Relaxed structures: Fm-3m LaTe(100) on Pnma Pd3B(001)

6 cells of LaTe(100) on 3 of Pd3B(001), with [011] along [110]; the film is strained by +2.6% and −2.9% in the plane and +0.2% along its normal. The learned potential PET-MAD placed the film on the substrate, for up to three pairs of terminations. DFT then relaxed up to 6 Å on each side of the interface, with the rest of the substrate held and the rest of the film rigid, and the same atoms of each slab alone.

The interface (30 B, 24 La, 90 Pd and 24 Te atoms), relaxed in r2SCAN+rVV10:
168
Lattice="5.4737 7.6083 0 -10.9473 7.6083 0 0 0 36" pbc="T T F"
Pd -2.502 1.903 6.513
Pd -1.041 4.304 6.515
Pd -6.513 7.111 6.518
Pd -1.039 7.111 6.518
Pd 4.435 7.111 6.518
Pd -7.976 9.511 6.513
Pd -2.502 9.511 6.513
Pd -6.515 11.912 6.515
Pd -1.041 11.912 6.515
B -5.065 5.708 6.589
B 0.408 5.708 6.589
B -5.065 13.317 6.589
Pd -3.726 4.31 7.147
Pd 1.747 4.31 7.147
Pd -9.199 7.102 7.144
Pd -3.725 7.102 7.144
Pd 1.749 7.102 7.144
Pd -3.726 11.919 7.147
Pd 0.22 1.903 7.31
Pd -5.253 9.511 7.31
Pd 0.22 9.511 7.31
B -7.666 5.707 7.716
B -2.192 5.707 7.716
B 3.281 5.707 7.716
B -8.878 9.508 8.333
B -3.404 9.508 8.333
B 2.069 9.508 8.333
Pd -5.717 5.704 8.825
Pd -0.243 5.704 8.825
Pd -5.717 13.312 8.825
Pd -1.784 3.254 8.933
Pd -7.258 8.155 8.934
Pd -1.785 8.155 8.934
Pd 3.689 8.155 8.934
Pd -7.257 10.863 8.933
Pd -1.784 10.863 8.933
Pd -4.509 3.266 9.642
Pd 0.965 3.266 9.642
Pd -9.982 8.144 9.642
Pd -4.508 8.144 9.642
Pd 0.966 8.144 9.642
Pd -4.509 10.874 9.642
Pd -2.964 5.704 9.707
Pd 2.51 5.704 9.707
Pd -2.964 13.313 9.707
B -0.607 1.901 10.167
B -6.08 9.51 10.167
B -0.607 9.51 10.167
B -4.87 5.707 10.806
B 0.604 5.707 10.806
B -4.87 13.316 10.806
Pd -2.529 1.902 11.247
Pd -8.002 9.51 11.247
Pd -2.529 9.51 11.247
Pd -0.985 4.346 11.332
Pd -6.458 7.066 11.332
Pd -0.985 7.066 11.332
Pd 4.489 7.066 11.332
Pd -6.458 11.955 11.332
Pd -0.985 11.955 11.332
Pd 0.206 1.908 12.133
Pd -3.721 4.358 12.059
Pd 1.76 4.351 12.064
Pd -9.193 7.058 12.059
Pd -3.725 7.076 12.065
Pd 1.751 7.062 12.075
Pd 0.203 9.498 12.125
Pd -3.729 11.952 12.078
Pd -5.266 9.521 12.157
B -7.607 5.717 12.574
B -2.122 5.72 12.579
B 3.348 5.721 12.598
B -8.826 9.513 13.208
B -3.37 9.484 13.22
B 2.115 9.457 13.201
Pd -5.703 5.689 13.634
Pd -1.762 3.228 13.736
Pd -0.212 5.701 13.664
Pd -7.219 10.85 13.733
Pd -1.757 10.827 13.725
Pd -5.688 13.302 13.662
Pd -7.262 8.138 13.772
Pd -1.788 8.136 13.79
Pd 3.693 8.108 13.794
Pd -4.518 3.22 14.439
Pd -10.015 8.168 14.433
Pd 0.988 3.264 14.496
Pd -4.557 8.148 14.496
Pd 0.923 8.148 14.478
Pd -2.964 5.709 14.559
Pd 2.516 5.652 14.621
Pd -4.477 10.844 14.562
Pd -2.971 13.252 14.599
B -0.634 1.897 15.05
B -6.12 9.528 15.114
B -0.651 9.501 15.13
B -4.961 5.793 15.573
B 0.567 5.779 15.631
B -4.909 13.27 15.612
Pd -2.515 1.945 16.094
Pd -2.567 9.529 16.124
Pd -7.994 9.575 16.09
Pd -0.971 4.353 16.161
Pd -6.431 11.897 16.199
Pd -0.998 11.903 16.151
Pd -6.449 7.145 16.282
Pd -0.95 7.148 16.34
Pd 4.571 7.121 16.319
B -7.8 5.702 16.719
B 3.174 5.715 16.705
Pd -3.798 4.291 16.785
B -2.303 5.705 16.777
Pd -9.185 7.22 16.786
Pd 1.793 7.229 16.839
Pd -3.759 7.111 16.877
Pd 0.247 1.999 16.996
Pd 1.657 4.4 17.057
Pd 0.162 9.556 17.093
Pd -3.814 11.973 17.089
Pd -5.337 9.5 17.151
La -2.083 2.773 18.799
La -5.652 5.393 18.894
La -2.829 9.193 18.925
La -6.601 11.72 19.088
La 0.539 6.632 19.196
La -9.366 7.844 19.342
Te 1.113 3.418 19.61
Te -6.095 8.573 19.695
Te 3.83 7.27 19.821
Te 0.272 9.85 19.811
Te -3.375 12.273 19.828
Te -2.555 5.979 19.915
Te -2.074 2.825 22.848
Te -5.745 5.366 22.828
Te 0.651 6.629 22.816
Te -9.365 7.903 22.838
Te -2.978 9.169 22.843
Te -6.653 11.7 22.794
La 1.109 3.461 22.912
La -6.163 8.543 22.918
La -2.553 5.995 23.004
La 3.852 7.266 22.961
La 0.207 9.807 22.964
La -3.465 12.327 22.977
Te 1.114 3.461 26.095
Te -2.535 5.997 26.095
Te 3.851 7.265 26.095
Te -6.185 8.533 26.095
Te 0.201 9.801 26.095
Te -3.448 12.337 26.095
La -2.081 2.826 26.242
La -5.73 5.362 26.242
La 0.656 6.63 26.242
La -9.379 7.898 26.242
La -2.993 9.166 26.242
La -6.642 11.703 26.242
La 1.107 3.456 29.171
La -2.543 5.992 29.171
La 3.843 7.26 29.171
La -6.192 8.528 29.171
La 0.194 9.796 29.171
La -3.455 12.333 29.171
Te -2.084 2.822 29.579
Te -5.734 5.358 29.579
Te 0.652 6.626 29.579
Te -9.383 7.894 29.579
Te -2.997 9.163 29.579
Te -6.646 11.699 29.579

The strained slab of Fm-3m LaTe(100) alone (24 La and 24 Te atoms), relaxed in r2SCAN+rVV10:
48
Lattice="5.4737 7.6083 0 -10.9473 7.6083 0 0 0 24" pbc="T T F"
Te 1.073 3.444 6.97
Te -2.578 5.979 6.971
Te 3.807 7.246 6.974
Te -6.227 8.515 6.971
Te 0.16 9.783 6.975
Te -3.49 12.32 6.973
La -2.121 2.809 7.409
La -5.772 5.345 7.409
La 0.612 6.612 7.409
La -9.422 7.882 7.409
La -3.036 9.149 7.409
La -6.684 11.684 7.408
La 1.072 3.439 10.291
La -2.572 5.981 10.292
La 3.817 7.252 10.293
La -6.221 8.518 10.292
La 0.162 9.783 10.294
La -3.488 12.318 10.293
Te -2.118 2.812 10.509
Te -5.766 5.347 10.509
Te 0.623 6.613 10.509
Te -9.411 7.881 10.51
Te -3.028 9.15 10.509
Te -6.681 11.688 10.509
Te 1.074 3.452 13.546
Te -2.575 5.989 13.546
Te 3.811 7.257 13.546
Te -6.224 8.525 13.546
Te 0.162 9.793 13.546
Te -3.487 12.329 13.546
La -2.12 2.818 13.693
La -5.769 5.354 13.693
La 0.616 6.622 13.693
La -9.419 7.89 13.693
La -3.033 9.158 13.693
La -6.682 11.694 13.693
La 1.067 3.448 16.621
La -2.582 5.984 16.621
La 3.804 7.252 16.621
La -6.231 8.52 16.621
La 0.155 9.788 16.621
La -3.495 12.325 16.621
Te -2.124 2.814 17.03
Te -5.773 5.35 17.03
Te 0.613 6.618 17.03
Te -9.422 7.886 17.03
Te -3.036 9.155 17.03
Te -6.685 11.691 17.03
